Relaxed structures from a DFT study of a vacancy of O next to a vacancy of O in LaAlO3 (R-3c)

They can include metastable forms and reference structures, such as a clean host or a free molecule. Learned potentials proposed many of the starting structures, and made any amorphous part.

A periodic cell (Al32La32O94), relaxed in r2SCAN:
158
Lattice="0 0 -13.1111 0 -12.3986 4.3704 -10.7375 6.1993 4.3704" pbc="T T T"
O -1.422 -0.634 -12.014
O -0.153 -4.663 -9.814
O -1.273 -2.205 -9.818
O -2.848 -0.011 -9.818
Al -0.009 -3.127 -8.758
Al -5.369 -3.098 -8.739
Al -8.057 1.551 -8.735
O -2.525 -6.177 -7.67
O -5.221 -1.531 -7.673
La -2.673 -1.546 -7.653
O -1.404 0.682 -7.658
O -1.412 -8.633 -7.648
O -4.096 -8.379 -7.638
La -5.368 -6.197 -7.648
La 0 -6.202 -7.64
O -4.092 -3.988 -7.644
O -6.778 -3.725 -7.625
O -1.398 -3.717 -7.623
La -8.052 -1.547 -7.646
O -6.788 0.659 -7.638
O -9.472 0.919 -7.633
O -4.098 0.925 -7.635
O -7.912 3.112 -7.649
O -9.464 5.311 -7.641
Al -0.009 -9.303 -6.556
Al -2.684 -4.648 -6.551
Al -5.368 0.001 -6.556
O -1.287 -10.208 -5.494
O -3.961 -9.953 -5.471
La -2.683 -7.75 -5.461
O -3.955 -5.568 -5.477
O -6.64 -5.302 -5.465
O -1.27 -5.309 -5.468
La -5.368 -3.098 -5.463
O -6.639 -0.919 -5.475
O -1.27 -0.917 -5.502
O -9.323 -0.655 -5.463
O -3.954 -0.653 -5.469
La -8.047 1.556 -5.457
O -5.524 -7.759 -5.443
O -0.154 -7.766 -5.441
O -8.216 -3.114 -5.44
O -2.841 -3.114 -5.441
O -5.527 1.537 -5.446
O -9.342 3.763 -5.448
Al -2.69 -10.84 -4.383
Al -5.369 -6.197 -4.369
Al -0.002 -6.2 -4.367
Al -8.054 -1.549 -4.368
Al -2.685 -1.55 -4.374
Al -5.37 3.1 -4.368
La -5.37 -9.296 -3.276
O -2.533 -9.277 -3.307
O -4.104 -7.09 -3.268
O -6.785 -6.828 -3.261
O -1.42 -6.818 -3.262
O -10.581 -4.623 -3.314
La -8.059 -4.65 -3.287
O -5.213 -4.634 -3.294
La -2.684 -4.644 -3.278
O -6.784 -2.443 -3.273
O -1.407 -2.439 -3.279
O -4.097 -2.178 -3.264
O -7.905 0.02 -3.297
La -5.368 0.005 -3.28
O -2.52 0.011 -3.306
O -9.468 2.241 -3.267
O -4.094 2.204 -3.277
O -6.772 2.457 -3.259
La -8.085 4.666 -3.272
O -9.46 -2.182 -3.246
Al -8.054 -7.743 -2.18
Al -2.683 -7.749 -2.188
Al -5.367 -3.096 -2.186
Al -2.68 1.546 -2.194
Al -8.047 1.554 -2.18
Al -10.726 6.184 -2.212
La -2.673 -10.85 -1.106
O -0.107 -10.862 -1.111
O -3.953 -8.673 -1.111
O -6.641 -8.408 -1.099
O -1.266 -8.412 -1.104
La -10.733 -6.2 -1.066
O -8.196 -6.204 -1.063
La -5.365 -6.209 -1.092
O -2.842 -6.216 -1.068
La -0.001 -6.201 -1.093
O -6.637 -4.009 -1.105
O -1.271 -4.018 -1.107
O -9.343 -3.787 -1.069
O -3.952 -3.753 -1.096
O -5.526 -1.564 -1.076
O -0.155 -1.564 -1.072
La -8.059 -1.548 -1.091
La -2.682 -1.549 -1.094
O -9.326 0.628 -1.112
O -3.952 0.629 -1.11
O -6.639 0.885 -1.094
La -10.734 3.101 -1.098
O -8.196 3.073 -1.058
La -5.369 3.096 -1.098
Al -8.022 -4.646 -0.023
Al -2.686 -4.649 0.001
Al -5.37 -0.005 -0.002
Al -8.043 4.64 0.004
O -1.408 -9.942 1.086
La -2.68 -7.752 1.09
O -5.199 -7.731 1.069
O -6.797 -5.534 1.107
O -1.419 -5.543 1.1
O -4.106 -5.272 1.108
La -10.731 -3.113 1.089
O -7.941 -3.117 1.086
La -5.37 -3.096 1.1
O -2.525 -3.086 1.079
La 0 -3.089 1.087
O -9.469 -0.894 1.099
O -4.105 -0.898 1.096
O -6.79 -0.65 1.101
La -8.052 1.55 1.095
O -10.574 1.56 1.08
O -5.218 1.557 1.076
O -6.778 3.755 1.103
O -9.457 4.019 1.117
Al -5.369 -6.203 2.188
Al -0.001 -6.2 2.185
Al -8.061 -1.55 2.191
Al -2.687 -1.545 2.184
Al -10.735 3.1 2.185
Al -5.369 3.101 2.186
O -1.266 -11.505 3.264
O -2.833 -9.312 3.288
La -0.002 -9.301 3.274
O -6.632 -7.123 3.267
O -1.268 -7.116 3.264
O -9.323 -6.887 3.265
O -3.949 -6.854 3.271
La -8.057 -4.656 3.271
O -5.52 -4.667 3.303
La -2.695 -4.651 3.275
O -9.32 -2.454 3.276
O -3.959 -2.471 3.257
O -6.64 -2.212 3.265
O -8.205 -0.009 3.296
La -5.372 -0.001 3.28
O -6.642 2.186 3.272
O -9.324 2.447 3.281
La -8.053 4.648 3.279
Al -0.001 -12.397 4.371
Al -2.682 -7.747 4.367
Al -10.728 -3.097 4.366
O -7.896 -6.186 5.44
O -10.585 -1.538 5.447
La -2.683 -10.847 5.46
La -10.728 -6.203 5.454
O -9.468 -3.995 5.469
Al -8.053 -4.649 6.553
O -9.321 -5.575 7.63
